Relaxed crystal structures

K3AlTe3 (P21/c), relaxed in r2SCAN:
{"group": "P2_1/c", "cell": {"a": 8.678, "b": 13.939, "c": 11.191, "beta": 127.44}, "sites": [["K", "4e", 0.1379, 0.1137, 0.4749], ["K", "4e", 0.1755, 0.1014, 0.8999], ["K", "4e", 0.3592, 0.6876, 0.5749], ["Al", "4e", 0.4424, 0.0657, 0.3396], ["Te", "4e", 0.1619, 0.1908, 0.1917], ["Te", "4e", 0.3278, 0.6055, 0.864], ["Te", "4e", 0.3621, 0.5556, 0.2655]]}

Cs3AlTe3 (P21/c), relaxed in r2SCAN:
{"group": "P2_1/c", "cell": {"a": 9.227, "b": 14.581, "c": 12.137, "beta": 126.95}, "sites": [["Cs", "4e", 0.123, 0.1272, 0.4822], ["Cs", "4e", 0.1482, 0.077, 0.8883], ["Cs", "4e", 0.3764, 0.6924, 0.5945], ["Al", "4e", 0.4319, 0.0575, 0.3412], ["Te", "4e", 0.1471, 0.1635, 0.1908], ["Te", "4e", 0.3589, 0.6081, 0.8902], ["Te", "4e", 0.3862, 0.5549, 0.2595]]}

Na3AlTe3 (P21/c), relaxed in r2SCAN:
{"group": "P2_1/c", "cell": {"a": 8.055, "b": 7.727, "c": 16.134, "beta": 119.45}, "sites": [["Na", "4e", 0.0545, 0.0198, 0.2776], ["Na", "4e", 0.2801, 0.5003, 0.605], ["Na", "4e", 0.3147, 0.0024, 0.599], ["Al", "4e", 0.3341, 0.6397, 0.4172], ["Te", "4e", 0.0411, 0.7438, 0.9241], ["Te", "4e", 0.3456, 0.2068, 0.9256], ["Te", "4e", 0.3436, 0.7413, 0.2674]]}

BiAlTeCl4 (I-4), relaxed in r2SCAN:
{"group": "I-4", "cell": {"a": 12.362, "c": 11.675}, "sites": [["Bi", "8g", 0.0578, 0.1634, 0.1233], ["Al", "8g", 0.075, 0.3001, 0.4551], ["Te", "8g", 0.0556, 0.157, 0.8641], ["Cl", "8g", 0.0515, 0.1395, 0.3844], ["Cl", "8g", 0.0744, 0.6344, 0.5105], ["Cl", "8g", 0.1102, 0.6492, 0.1827], ["Cl", "8g", 0.1853, 0.294, 0.5976]]}
